Relaxed structures from a DFT study of the reaction O-Si(OEt)3* → O-Si(OH)(OEt)2* + CH2=CH2 (alkene elimination; following O-H* + Si(OEt)4 → O-Si(OEt)3* + EtOH; the grafted Si is bonded to one O of the surface) on α-cristobalite SiO2(101) with 4.9 single silanols per nm²

They can include metastable forms and reference structures, such as a clean host or a free molecule. Learned potentials proposed many of the starting structures, and made any amorphous part.

A slab (C6H30O67Si33), relaxed in r2SCAN+rVV10 with the first 40 atoms held:
136
Lattice="12.8567 0 0 -2.0524 12.6918 0 0 0 25" pbc="T T F"
H 7.08 2.814 6
H 3.353 5.987 6
H -0.375 9.16 6
H 8.755 12.333 6
H 1.73 0.184 6.474
H 10.859 3.357 6.474
H 7.132 6.53 6.474
H 3.405 9.703 6.474
O 5.86 1.102 7.332
O 2.133 4.275 7.332
O 11.262 7.448 7.332
O 7.535 10.621 7.332
Si 6.589 2.542 7.355
Si 2.862 5.715 7.355
Si -0.866 8.888 7.355
Si 8.264 12.061 7.355
Si 2.254 0.295 7.843
O 9.267 0.518 7.774
Si 11.383 3.467 7.843
O 5.539 3.691 7.774
Si 7.656 6.64 7.843
O 1.812 6.864 7.774
Si 3.929 9.813 7.843
O 10.941 10.037 7.774
O 0 2.816 7.898
O 9.129 5.989 7.898
O 5.402 9.162 7.898
O 1.675 12.335 7.898
Si 5.232 0.017 8.345
O 2.383 1.84 8.29
Si 1.505 3.19 8.345
O 11.512 5.013 8.29
Si 10.634 6.363 8.345
O 7.785 8.186 8.29
Si 6.907 9.536 8.345
O 4.058 11.358 8.29
O 7.806 2.577 8.414
O 4.078 5.75 8.414
O 0.351 8.923 8.414
O 9.481 12.096 8.414
Si 10.773 11.238 8.845
Si 9.11 1.722 8.85
O 10.408 2.681 8.862
Si 5.377 4.889 8.853
O 6.679 5.846 8.864
Si 1.65 8.065 8.854
O 2.952 9.021 8.864
O -0.773 12.185 8.867
O 5.251 0.626 9.845
O 1.527 3.845 9.814
O 10.682 7.01 9.82
O 6.918 10.169 9.83
O 5.188 4.292 10.343
O 10.5 10.663 10.329
O 8.959 1.156 10.353
O 1.464 7.502 10.36
O 0.161 2.117 11.236
O 9.216 5.331 11.196
Si 4.622 0.376 11.312
Si 0.891 3.563 11.262
Si 10.007 6.742 11.252
O 5.479 8.518 11.27
Si 6.274 9.932 11.289
O 1.764 11.658 11.275
O -0.164 4.735 11.618
O 8.983 7.939 11.591
O 3.612 1.586 11.676
O 5.285 11.146 11.658
Si 11.044 10.823 11.839
Si 9.448 1.378 11.882
Si 5.684 4.505 11.871
Si 1.936 7.677 11.9
O -0.348 10.153 11.925
O 10.919 0.765 12.142
O 7.163 3.9 12.101
O 3.411 7.077 12.138
O 5.798 6.076 12.216
O 9.569 2.947 12.257
Si 8.701 4.302 12.344
O 2.02 9.234 12.337
Si 1.149 10.594 12.324
O -1.644 12.372 12.263
O 5.774 0.355 12.445
Si 12.479 1.09 12.379
O 2.071 3.624 12.358
O 11.158 6.742 12.39
Si 4.963 7.448 12.376
O 7.455 9.92 12.396
Si 8.763 9.048 12.75
O 8.383 0.631 12.824
Si 3.366 2.748 12.783
O 4.658 3.725 12.849
Si -0.384 5.872 12.751
O 0.891 6.865 12.836
O 10.039 10.042 12.841
Si 5.102 12.271 12.821
O -0.114 1.765 13.839
O 8.9 5.024 13.798
O 1.142 11.276 13.785
O 5.157 8.056 13.868
H 0.813 1.791 14.125
H 6.059 8.259 14.146
O 2.936 2.133 14.215
H 9.795 4.971 14.161
O -0.729 5.169 14.181
H 8.66 7.358 14.208
O 8.463 8.303 14.167
H -0.367 4.289 14.334
O 5.08 11.657 14.303
H 4.375 11.071 14.634
H 3.474 1.437 14.652
H -0.324 8.89 14.681
H 6.388 1.715 15.046
H 3.015 8.39 15.066
H -1.189 11.201 15.128
H 10.894 8.843 15.332
Si 1.681 11.34 15.305
O 4.259 0.18 15.495
O 2.98 10.392 15.55
C -0.929 9.104 15.566
H 5.143 2.693 15.844
C -0.844 10.564 15.949
C 5.872 1.895 15.99
C 2.936 9.007 15.962
O 0.495 10.934 16.318
H -0.586 8.468 16.384
H 1.976 8.817 16.446
H 5.032 8.992 16.422
C 5.213 0.631 16.483
H 3.9 12.534 16.636
H 6.609 2.234 16.721
H -1.467 10.774 16.82
C 4.085 8.743 16.901
H 4.107 7.685 17.169
H 4.676 0.8 17.421
H 3.986 9.332 17.813

A slab (C4H26O67Si33), relaxed in r2SCAN+rVV10 with the first 40 atoms held:
130
Lattice="12.8567 0 0 -2.0524 12.6918 0 0 0 25" pbc="T T F"
H 7.08 2.814 6
H 3.353 5.987 6
H -0.375 9.16 6
H 8.755 12.333 6
H 1.73 0.184 6.474
H 10.859 3.357 6.474
H 7.132 6.53 6.474
H 3.405 9.703 6.474
O 5.86 1.102 7.332
O 2.133 4.275 7.332
O 11.262 7.448 7.332
O 7.535 10.621 7.332
Si 6.589 2.542 7.355
Si 2.862 5.715 7.355
Si -0.866 8.888 7.355
Si 8.264 12.061 7.355
Si 2.254 0.295 7.843
O 9.267 0.518 7.774
Si 11.383 3.467 7.843
O 5.539 3.691 7.774
Si 7.656 6.64 7.843
O 1.812 6.864 7.774
Si 3.929 9.813 7.843
O 10.941 10.037 7.774
O 0 2.816 7.898
O 9.129 5.989 7.898
O 5.402 9.162 7.898
O 1.675 12.335 7.898
Si 5.232 0.017 8.345
O 2.383 1.84 8.29
Si 1.505 3.19 8.345
O 11.512 5.013 8.29
Si 10.634 6.363 8.345
O 7.785 8.186 8.29
Si 6.907 9.536 8.345
O 4.058 11.358 8.29
O 7.806 2.577 8.414
O 4.078 5.75 8.414
O 0.351 8.923 8.414
O 9.481 12.096 8.414
Si 9.111 1.723 8.846
Si 1.646 8.064 8.849
Si 10.772 11.238 8.845
O 10.409 2.682 8.861
Si 5.377 4.892 8.858
O 6.68 5.847 8.863
O 2.953 9.015 8.868
O -0.772 12.182 8.868
O 1.547 3.835 9.82
O 10.69 7.015 9.816
O 6.918 10.14 9.843
O 5.266 0.613 9.85
O 8.966 1.156 10.347
O 1.413 7.489 10.342
O 10.488 10.667 10.327
O 5.193 4.331 10.364
O 0.2 2.073 11.214
O 9.218 5.33 11.174
Si 10.019 6.734 11.246
Si 4.653 0.341 11.32
Si 0.92 3.523 11.267
O 5.502 8.505 11.345
Si 6.305 9.916 11.319
O 1.816 11.61 11.281
O -0.151 4.678 11.632
O 9 7.928 11.6
O 3.627 1.535 11.684
O 5.329 11.142 11.683
Si 11.06 10.805 11.829
Si 9.474 1.391 11.866
Si 5.687 4.509 11.899
Si 1.916 7.626 11.87
O -0.33 10.131 11.86
O 3.395 7.012 12.024
O 10.94 0.764 12.117
O 7.174 3.914 12.102
O 9.595 2.96 12.236
Si 8.716 4.308 12.332
O 5.777 6.069 12.322
O 2.021 9.175 12.338
Si 1.161 10.545 12.301
O -1.624 12.348 12.274
Si 12.501 1.067 12.366
O 2.091 3.565 12.376
O 11.175 6.706 12.378
Si 4.905 7.428 12.397
O 7.491 9.904 12.419
O 5.802 0.335 12.456
O 8.409 0.663 12.817
Si 3.393 2.694 12.795
Si -0.381 5.823 12.753
O 0.902 6.808 12.83
Si 8.799 9.027 12.772
O 10.078 10.019 12.845
Si 5.15 12.284 12.831
O 4.676 3.681 12.853
O -0.106 1.762 13.82
O 8.923 5.034 13.783
O 1.12 11.194 13.776
O 4.884 8.059 13.902
H 0.812 1.756 14.134
H 9.818 4.982 14.146
O 2.991 2.06 14.229
O -0.736 5.128 14.183
H 8.656 7.322 14.202
O 8.546 8.282 14.192
H -0.404 4.234 14.325
H 5.723 8.349 14.276
O 5.168 11.696 14.321
H -0.317 8.727 14.466
H 3.509 1.339 14.638
H 4.46 11.102 14.638
H 3.2 9.33 14.99
H 6.37 1.548 15.294
H 10.988 8.563 15.287
O 3.156 10.247 15.284
H -1.091 10.933 15.349
Si 1.766 11.112 15.255
C -0.813 8.795 15.438
O 2.202 12.647 15.581
C -0.669 10.181 16.023
H 5.061 2.456 16.08
H -0.378 8.047 16.102
C 5.809 1.674 16.221
O 0.71 10.486 16.293
C 5.165 0.371 16.624
H 3.869 12.287 16.764
H 6.502 1.999 16.998
H -1.188 10.257 16.98
H 4.594 0.476 17.55

A slab (C4H26O67Si33), relaxed in r2SCAN+rVV10 with the first 40 atoms held:
130
Lattice="12.8567 0 0 -2.0524 12.6918 0 0 0 25" pbc="T T F"
H 7.08 2.814 6
H 3.353 5.987 6
H -0.375 9.16 6
H 8.755 12.333 6
H 1.73 0.184 6.474
H 10.859 3.357 6.474
H 7.132 6.53 6.474
H 3.405 9.703 6.474
O 5.86 1.102 7.332
O 2.133 4.275 7.332
O 11.262 7.448 7.332
O 7.535 10.621 7.332
Si 6.589 2.542 7.355
Si 2.862 5.715 7.355
Si -0.866 8.888 7.355
Si 8.264 12.061 7.355
Si 2.254 0.295 7.843
O 9.267 0.518 7.774
Si 11.383 3.467 7.843
O 5.539 3.691 7.774
Si 7.656 6.64 7.843
O 1.812 6.864 7.774
Si 3.929 9.813 7.843
O 10.941 10.037 7.774
O 0 2.816 7.898
O 9.129 5.989 7.898
O 5.402 9.162 7.898
O 1.675 12.335 7.898
Si 5.232 0.017 8.345
O 2.383 1.84 8.29
Si 1.505 3.19 8.345
O 11.512 5.013 8.29
Si 10.634 6.363 8.345
O 7.785 8.186 8.29
Si 6.907 9.536 8.345
O 4.058 11.358 8.29
O 7.806 2.577 8.414
O 4.078 5.75 8.414
O 0.351 8.923 8.414
O 9.481 12.096 8.414
Si 9.11 1.722 8.848
Si 10.774 11.237 8.847
O 10.409 2.68 8.862
Si 5.378 4.891 8.853
O 6.679 5.848 8.863
Si 1.651 8.064 8.852
O 2.951 9.022 8.864
O -0.773 12.185 8.867
O 5.241 0.624 9.843
O 1.542 3.837 9.819
O 10.681 7.012 9.818
O 6.9 10.172 9.832
O 5.193 4.303 10.346
O 1.468 7.481 10.349
O 10.51 10.661 10.331
O 8.956 1.154 10.351
O 0.169 2.107 11.225
O 9.21 5.335 11.188
Si 4.618 0.393 11.314
Si 0.898 3.554 11.264
Si 10.006 6.743 11.25
O 5.479 8.518 11.286
Si 6.276 9.928 11.299
O 1.776 11.67 11.333
O -0.164 4.721 11.611
O 8.986 7.941 11.594
O 3.61 1.604 11.668
O 5.279 11.132 11.702
Si 11.056 10.816 11.842
Si 9.46 1.385 11.874
Si 5.691 4.515 11.874
Si 1.941 7.662 11.887
O -0.334 10.157 11.935
O 10.926 0.765 12.129
O 7.167 3.901 12.101
O 3.416 7.059 12.132
O 9.579 2.953 12.244
O 5.812 6.083 12.234
Si 8.706 4.305 12.339
O 2.038 9.221 12.3
O -1.637 12.369 12.261
O 5.8 0.415 12.417
Si 12.486 1.085 12.369
O 2.058 3.605 12.386
O 11.158 6.73 12.386
Si 4.96 7.446 12.391
O 7.465 9.931 12.393
Si 1.164 10.575 12.356
Si -0.382 5.86 12.743
O 8.403 0.636 12.827
Si 3.375 2.754 12.792
O 4.658 3.74 12.846
O 0.892 6.852 12.818
Si 8.768 9.05 12.755
O 10.049 10.036 12.841
Si 5.105 12.306 12.808
O -0.117 1.767 13.829
O 8.912 5.021 13.794
O 1.165 11.189 13.844
O 5.14 8.064 13.883
H 0.804 1.768 14.134
O 3.003 2.114 14.231
H 9.807 4.963 14.156
O -0.721 5.156 14.172
H 8.698 7.383 14.241
H 6.047 8.189 14.189
O 8.44 8.31 14.166
H -0.363 4.273 14.319
O 4.983 11.771 14.329
H 4.485 10.971 14.573
H 3.615 1.474 14.653
H 2.621 7.658 14.811
H -1.326 11.687 14.796
H 5.48 0.171 15.168
Si 1.838 11.335 15.311
O 4.536 0.151 15.391
O 3.034 10.252 15.485
H 1.167 8.287 15.615
C 2.204 7.977 15.764
C -1.565 11.561 15.852
H 11.023 10.517 16.021
H 10.425 12.185 16.075
H 2.206 7.12 16.44
C 3.027 9.096 16.35
H 4.07 8.797 16.454
O 0.749 11.13 16.476
H 1.93 0.32 16.558
C -0.395 11.962 16.72
H 2.648 9.399 17.329
H -0.634 11.845 17.779

A slab (C4H26O67Si33), relaxed in r2SCAN+rVV10 with the first 40 atoms held:
130
Lattice="12.8567 0 0 -2.0524 12.6918 0 0 0 25" pbc="T T F"
H 7.08 2.814 6
H 3.353 5.987 6
H -0.375 9.16 6
H 8.755 12.333 6
H 1.73 0.184 6.474
H 10.859 3.357 6.474
H 7.132 6.53 6.474
H 3.405 9.703 6.474
O 5.86 1.102 7.332
O 2.133 4.275 7.332
O 11.262 7.448 7.332
O 7.535 10.621 7.332
Si 6.589 2.542 7.355
Si 2.862 5.715 7.355
Si -0.866 8.888 7.355
Si 8.264 12.061 7.355
Si 2.254 0.295 7.843
O 9.267 0.518 7.774
Si 11.383 3.467 7.843
O 5.539 3.691 7.774
Si 7.656 6.64 7.843
O 1.812 6.864 7.774
Si 3.929 9.813 7.843
O 10.941 10.037 7.774
O 0 2.816 7.898
O 9.129 5.989 7.898
O 5.402 9.162 7.898
O 1.675 12.335 7.898
Si 5.232 0.017 8.345
O 2.383 1.84 8.29
Si 1.505 3.19 8.345
O 11.512 5.013 8.29
Si 10.634 6.363 8.345
O 7.785 8.186 8.29
Si 6.907 9.536 8.345
O 4.058 11.358 8.29
O 7.806 2.577 8.414
O 4.078 5.75 8.414
O 0.351 8.923 8.414
O 9.481 12.096 8.414
Si 9.111 1.723 8.846
Si 1.646 8.064 8.849
Si 10.773 11.238 8.844
O 10.409 2.682 8.861
Si 5.377 4.892 8.858
O 6.68 5.847 8.863
O 2.953 9.015 8.868
O -0.772 12.183 8.868
O 5.267 0.616 9.849
O 1.549 3.837 9.818
O 10.685 7.015 9.816
O 6.916 10.139 9.844
O 8.966 1.153 10.345
O 1.414 7.486 10.341
O 10.491 10.666 10.326
O 5.194 4.331 10.365
O 0.194 2.081 11.211
O 9.215 5.332 11.178
Si 10.016 6.736 11.249
Si 4.653 0.344 11.318
Si 0.919 3.528 11.265
O 5.506 8.505 11.35
Si 6.306 9.917 11.32
O 1.816 11.614 11.276
O -0.146 4.688 11.627
O 8.999 7.93 11.608
O 3.626 1.537 11.683
O 5.326 11.142 11.684
Si 11.064 10.809 11.827
Si 9.474 1.389 11.865
Si 5.687 4.508 11.901
Si 1.917 7.628 11.869
O -0.327 10.133 11.862
O 3.395 7.01 12.026
O 10.94 0.762 12.116
O 7.173 3.913 12.105
O 9.595 2.959 12.23
Si 8.716 4.306 12.334
O 5.777 6.068 12.324
O 2.03 9.178 12.327
Si 1.166 10.545 12.297
O -1.62 12.354 12.265
Si 12.501 1.071 12.361
O 2.089 3.567 12.375
O 11.174 6.709 12.379
Si 4.906 7.427 12.4
O 7.494 9.913 12.417
O 5.801 0.338 12.455
O 8.409 0.662 12.816
Si 3.39 2.695 12.794
Si -0.379 5.829 12.751
O 0.899 6.819 12.833
Si 8.801 9.035 12.775
O 10.083 10.025 12.844
Si 5.148 12.285 12.831
O 4.675 3.68 12.854
O -0.106 1.764 13.817
O 8.927 5.023 13.788
O 1.133 11.19 13.773
O 4.885 8.057 13.906
H 0.813 1.767 14.127
H 9.824 4.971 14.146
O 2.983 2.06 14.227
O -0.734 5.128 14.178
H 8.689 7.353 14.235
O 8.544 8.306 14.202
H -0.396 4.237 14.322
H 5.726 8.339 14.281
O 5.162 11.7 14.322
H 3.499 1.342 14.642
H 4.454 11.108 14.642
H 3.202 9.339 15.008
H -0.683 9.536 15.033
H -1.257 11.97 15.056
H 6.337 1.556 15.278
O 3.152 10.256 15.301
Si 1.757 11.114 15.261
O 2.181 12.648 15.602
H 10.263 10.994 15.661
C -1.571 11.313 15.87
C -0.667 10.107 15.968
H 5.045 2.461 16.096
C 5.795 1.678 16.218
O 0.687 10.478 16.279
C 5.161 0.373 16.629
H -0.986 9.441 16.771
H -1.563 11.881 16.801
H 3.868 12.29 16.756
H 6.506 1.999 16.981
H 4.605 0.476 17.565

A slab (C4H26O67Si33), relaxed in r2SCAN+rVV10 with the first 40 atoms held:
130
Lattice="12.8567 0 0 -2.0524 12.6918 0 0 0 25" pbc="T T F"
H 7.08 2.814 6
H 3.353 5.987 6
H -0.375 9.16 6
H 8.755 12.333 6
H 1.73 0.184 6.474
H 10.859 3.357 6.474
H 7.132 6.53 6.474
H 3.405 9.703 6.474
O 5.86 1.102 7.332
O 2.133 4.275 7.332
O 11.262 7.448 7.332
O 7.535 10.621 7.332
Si 6.589 2.542 7.355
Si 2.862 5.715 7.355
Si -0.866 8.888 7.355
Si 8.264 12.061 7.355
Si 2.254 0.294 7.843
O 9.266 0.518 7.774
Si 11.383 3.467 7.843
O 5.539 3.691 7.774
Si 7.656 6.64 7.843
O 1.812 6.864 7.774
Si 3.929 9.813 7.843
O 10.942 10.037 7.774
O 0 2.816 7.898
O 9.129 5.989 7.898
O 5.402 9.162 7.898
O 1.675 12.335 7.898
Si 5.232 0.017 8.345
O 2.383 1.84 8.29
Si 1.505 3.19 8.345
O 11.512 5.013 8.29
Si 10.634 6.363 8.345
O 7.785 8.186 8.29
Si 6.907 9.536 8.345
O 4.058 11.358 8.29
O 7.806 2.577 8.414
O 4.078 5.75 8.414
O 0.351 8.923 8.414
O 9.48 12.096 8.414
Si 9.111 1.723 8.847
Si 1.646 8.064 8.849
Si 10.772 11.237 8.846
O 10.409 2.682 8.861
Si 5.377 4.891 8.858
O 6.679 5.847 8.863
O 2.953 9.016 8.867
O -0.773 12.183 8.868
O 5.269 0.617 9.848
O 1.544 3.834 9.821
O 10.689 7.018 9.815
O 6.912 10.146 9.841
O 8.967 1.153 10.346
O 1.42 7.486 10.342
O 10.49 10.661 10.326
O 5.192 4.328 10.363
O 0.204 2.078 11.227
O 9.227 5.329 11.176
Si 10.022 6.736 11.248
Si 4.657 0.346 11.319
Si 0.925 3.527 11.274
Si 6.308 9.923 11.32
O 1.819 11.616 11.278
O 5.516 8.507 11.353
O -0.141 4.685 11.644
O 9 7.927 11.604
O 3.629 1.54 11.682
O 5.325 11.143 11.692
Si 11.068 10.799 11.826
Si 9.481 1.387 11.865
Si 5.695 4.505 11.895
Si 1.928 7.63 11.868
O -0.321 10.127 11.854
O 3.406 7.014 12.026
O 10.946 0.757 12.112
O 7.182 3.908 12.089
O 9.604 2.957 12.23
Si 8.723 4.302 12.33
O 5.789 6.066 12.314
O 2.037 9.181 12.325
Si 1.169 10.545 12.295
O -1.616 12.343 12.265
Si 12.506 1.061 12.369
O 2.099 3.57 12.38
O 11.181 6.713 12.377
Si 4.918 7.424 12.4
O 7.505 9.926 12.407
O 5.806 0.344 12.454
O 8.415 0.663 12.817
Si 3.4 2.697 12.796
Si -0.373 5.837 12.757
O 0.91 6.822 12.832
Si 8.8 9.034 12.769
O 10.091 10.012 12.846
Si 5.15 12.29 12.836
O 4.686 3.681 12.854
O -0.105 1.736 13.832
O 8.923 5.022 13.784
O 1.129 11.189 13.772
O 4.906 8.044 13.909
H 0.814 1.734 14.142
O 3.003 2.06 14.231
H 9.814 4.961 14.155
O -0.733 5.159 14.194
H 8.669 7.344 14.217
O 8.515 8.296 14.188
H 5.753 8.312 14.285
O 5.164 11.713 14.33
H -0.354 4.292 14.377
H 3.52 1.338 14.637
H -0.48 8.682 14.57
H 4.467 11.106 14.643
H 3.207 9.314 15.013
O 3.162 10.237 15.286
H -1.049 10.993 15.319
Si 1.769 11.094 15.252
H 10.826 8.699 15.413
H 6.342 1.577 15.453
C -0.957 8.85 15.539
O 2.192 12.63 15.591
C -0.688 10.25 16.038
H 4.981 2.433 16.208
H -0.576 8.111 16.245
O 0.718 10.439 16.278
C 5.737 1.66 16.357
C 5.101 0.333 16.686
H 3.813 12.258 16.832
H -1.189 10.431 16.99
H 6.386 1.97 17.177
H 4.489 0.395 17.589

A slab (C4H26O67Si33), relaxed in r2SCAN+rVV10 with the first 40 atoms held:
130
Lattice="12.8567 0 0 -2.0524 12.6918 0 0 0 25" pbc="T T F"
H 7.08 2.814 6
H 3.353 5.987 6
H -0.375 9.16 6
H 8.755 12.333 6
H 1.73 0.184 6.474
H 10.859 3.357 6.474
H 7.132 6.53 6.474
H 3.405 9.703 6.474
O 5.86 1.102 7.332
O 2.133 4.275 7.332
O 11.262 7.448 7.332
O 7.535 10.621 7.332
Si 6.589 2.542 7.355
Si 2.862 5.715 7.355
Si -0.866 8.888 7.355
Si 8.264 12.061 7.355
Si 2.254 0.295 7.843
O 9.267 0.518 7.774
Si 11.383 3.467 7.843
O 5.539 3.691 7.774
Si 7.656 6.64 7.843
O 1.812 6.864 7.774
Si 3.929 9.813 7.843
O 10.941 10.037 7.774
O 0 2.816 7.898
O 9.129 5.989 7.898
O 5.402 9.162 7.898
O 1.675 12.335 7.898
Si 5.232 0.017 8.345
O 2.383 1.84 8.29
Si 1.505 3.19 8.345
O 11.512 5.013 8.29
Si 10.634 6.363 8.345
O 7.785 8.186 8.29
Si 6.907 9.536 8.345
O 4.058 11.358 8.29
O 7.806 2.577 8.414
O 4.078 5.75 8.414
O 0.351 8.923 8.414
O 9.481 12.096 8.414
Si 5.382 4.895 8.844
Si 10.774 11.237 8.844
Si 9.105 1.719 8.851
O 10.409 2.673 8.863
O 6.681 5.852 8.862
Si 1.648 8.063 8.853
O 2.951 9.019 8.864
O -0.775 12.188 8.868
O 5.259 0.643 9.834
O 1.539 3.782 9.85
O 10.692 7.024 9.812
O 6.912 10.172 9.833
O 8.907 1.15 10.346
O 5.223 4.307 10.336
O 1.445 7.475 10.343
O 10.516 10.645 10.322
O 9.322 5.289 11.193
Si 4.636 0.393 11.299
O 0.135 2.122 11.34
Si 0.919 3.533 11.317
Si 10.052 6.731 11.256
O 5.499 8.541 11.31
Si 6.305 9.943 11.312
O 1.8 11.667 11.279
O 8.993 7.89 11.618
O 3.624 1.605 11.659
O -0.098 4.739 11.659
O 5.324 11.156 11.714
Si 5.764 4.548 11.842
Si 11.083 10.787 11.825
Si 9.451 1.33 11.861
Si 1.975 7.655 11.864
O -0.299 10.137 11.895
O 10.908 0.656 12.017
O 3.444 7.015 12.029
O 7.233 3.92 12.067
O 5.867 6.111 12.209
O 9.619 2.893 12.251
Si 8.782 4.269 12.336
O 2.087 9.219 12.256
Si 1.203 10.565 12.304
O -1.623 12.335 12.261
O 5.797 0.427 12.42
Si 12.439 1.015 12.387
O 2.092 3.561 12.44
O 11.219 6.762 12.376
Si 4.962 7.444 12.376
O 7.506 9.912 12.398
Si 3.464 2.777 12.763
O 4.73 3.771 12.809
Si -0.332 5.895 12.768
O 0.952 6.871 12.846
Si 8.802 9.02 12.765
O 10.095 9.996 12.831
Si 5.085 12.299 12.842
O 8.409 0.61 12.854
O 8.977 4.979 13.794
O 1.24 11.199 13.775
O -0.243 1.617 13.887
O 5.009 8.006 13.889
H 9.877 4.955 14.148
O -0.711 5.219 14.203
H 8.637 7.351 14.232
O 8.534 8.309 14.201
H 5.813 8.415 14.221
O 3.312 2.151 14.269
H -0.62 8.946 14.342
O 4.888 11.683 14.316
H -0.259 4.403 14.443
H 0.141 1.011 14.536
H 4.121 1.779 14.643
H 4.024 11.793 14.746
H 2.193 0.972 14.931
O 1.865 0.143 15.337
Si 0.969 11.683 15.287
C -0.729 8.637 15.382
H 11.171 8.116 15.469
H 0.073 7.939 15.624
O 2.429 12.295 15.723
H -1.503 10.539 16.056
C -0.711 9.827 16.314
O 0.564 10.491 16.287
H 6.702 0.76 16.554
H 5.426 1.99 16.566
C 4.76 0.002 17.082
C 5.8 1.095 17.068
H -0.866 9.515 17.348
H 3.834 0.348 17.555
H 3.06 11.815 17.627
H 6.066 1.372 18.089
